Relaxed crystal structures

Cs2ReI6 (Fm-3m), relaxed in r2SCAN+rVV10:
{"group": "Fm-3m", "cell": {"a": 11.397}, "sites": [["Cs", "8c", 0.25, 0.25, 0.25], ["Re", "4a", 0, 0, 0], ["I", "24e", 0.2401, 0, 0]]}

K2ReI6 (P21/c), relaxed in r2SCAN+rVV10:
{"group": "P2_1/n", "cell": {"a": 7.726, "b": 7.982, "c": 11.172, "beta": 90.54}, "sites": [["Re", "2a", 0, 0, 0], ["K", "4e", 0.5265, 0.9291, 0.2495], ["I", "4e", 0.072, -0.0001, 0.2402], ["I", "4e", 0.192, 0.2856, 0.9705], ["I", "4e", 0.2884, 0.8067, 0.9634]]}

K2ReCl6 (Fm-3m), relaxed in r2SCAN+rVV10:
{"group": "Fm-3m", "cell": {"a": 9.725}, "sites": [["K", "8c", 0.25, 0.25, 0.25], ["Re", "4a", 0, 0, 0], ["Cl", "24e", 0.2425, 0, 0]]}

Ag2ReCl6 (R-3), relaxed in r2SCAN+rVV10:
{"group": "R-3", "cell": {"a": 6.497, "c": 16.623}, "sites": [["Re", "3a", 0, 0, 0], ["Ag", "6c", 0, 0, 0.2371], ["Cl", "18f", 0.2676, -0.0515, 0.0818]]}

ReCl4 (Cmce), relaxed in r2SCAN+rVV10:
{"group": "Cmce", "cell": {"a": 6.664, "b": 12.402, "c": 5.525}, "sites": [["Re", "4a", 0, 0, 0], ["Cl", "8e", 0.25, 0.0833, 0.25], ["Cl", "8f", 0, 0.1569, 0.7823]]}

Au2ReCl6 (P21/c), relaxed in r2SCAN+rVV10:
{"group": "P2_1/c", "cell": {"a": 12.578, "b": 5.921, "c": 6.297, "beta": 107.17}, "sites": [["Re", "2a", 0, 0, 0], ["Au", "2b", 0.5, 0, 0], ["Au", "2d", 0.5, 0, 0.5], ["Cl", "4e", 0.0689, 0.3291, 0.2226], ["Cl", "4e", 0.1753, 0.8546, 0.1396], ["Cl", "4e", 0.3591, 0.0408, 0.6669]]}

Li2ReI6 (P-62m), relaxed in r2SCAN+rVV10:
{"group": "P-62m", "cell": {"a": 7.163, "c": 12.852}, "sites": [["Re", "2e", 0, 0, 0.1098], ["Li", "4h", "1/3", "2/3", 0.3849], ["I", "3f", 0.3257, 0, 0], ["I", "6i", 0.688, 0, 0.2319], ["I", "3g", 0.338, 0, 0.5]]}

Li2ReI6 (P-62m), relaxed in r2SCAN+rVV10:
{"group": "P-62m", "cell": {"a": 7.145, "c": 13.298}, "sites": [["Re", "2e", 0, 0, 0.1351], ["Li", "4h", "1/3", "2/3", 0.3897], ["I", "3f", 0.2993, 0, 0], ["I", "6i", 0.6794, 0, 0.2384], ["I", "3g", 0.3348, 0, 0.5]]}

Ag2ReI6 (P-62m), relaxed in r2SCAN+rVV10:
{"group": "P-62m", "cell": {"a": 7.198, "c": 13.298}, "sites": [["Re", "2e", 0, 0, 0.1346], ["Ag", "4h", "1/3", "2/3", 0.3814], ["I", "3f", 0.2975, 0, 0], ["I", "6i", 0.6797, 0, 0.2375], ["I", "3g", 0.3151, 0, 0.5]]}

K2ReCl6 (P4/mmm), relaxed in r2SCAN+rVV10:
{"group": "P4/mmm", "cell": {"a": 6.768, "c": 4.993}, "sites": [["Re", "1a", 0, 0, 0], ["K", "2e", 0, 0.5, 0.5], ["Cl", "1b", 0, 0, 0.5], ["Cl", "4j", 0.2427, 0.2427, 0], ["Cl", "1d", 0.5, 0.5, 0.5]]}

K2ReCl6 (P4/mmm), relaxed in HSE06:
{"group": "P4/mmm", "cell": {"a": 7.048, "c": 5.009}, "sites": [["Re", "1a", 0, 0, 0], ["K", "2e", 0, 0.5, 0.5], ["Cl", "1b", 0, 0, 0.5], ["Cl", "4j", 0.2335, 0.2335, 0], ["Cl", "1d", 0.5, 0.5, 0.5]]}

K2ReBr6 (Fm-3m), relaxed in r2SCAN+rVV10:
{"group": "Fm-3m", "cell": {"a": 10.305}, "sites": [["K", "8c", 0.25, 0.25, 0.25], ["Re", "4a", 0, 0, 0], ["Br", "24e", 0.2438, 0, 0]]}

Ag2ReI6 (R-3), relaxed in r2SCAN+rVV10:
{"group": "R-3", "cell": {"a": 7.29, "c": 19.459}, "sites": [["Re", "3a", 0, 0, 0], ["Ag", "6c", 0, 0, 0.3182], ["I", "18f", 0.2947, 0.9822, 0.0824]]}
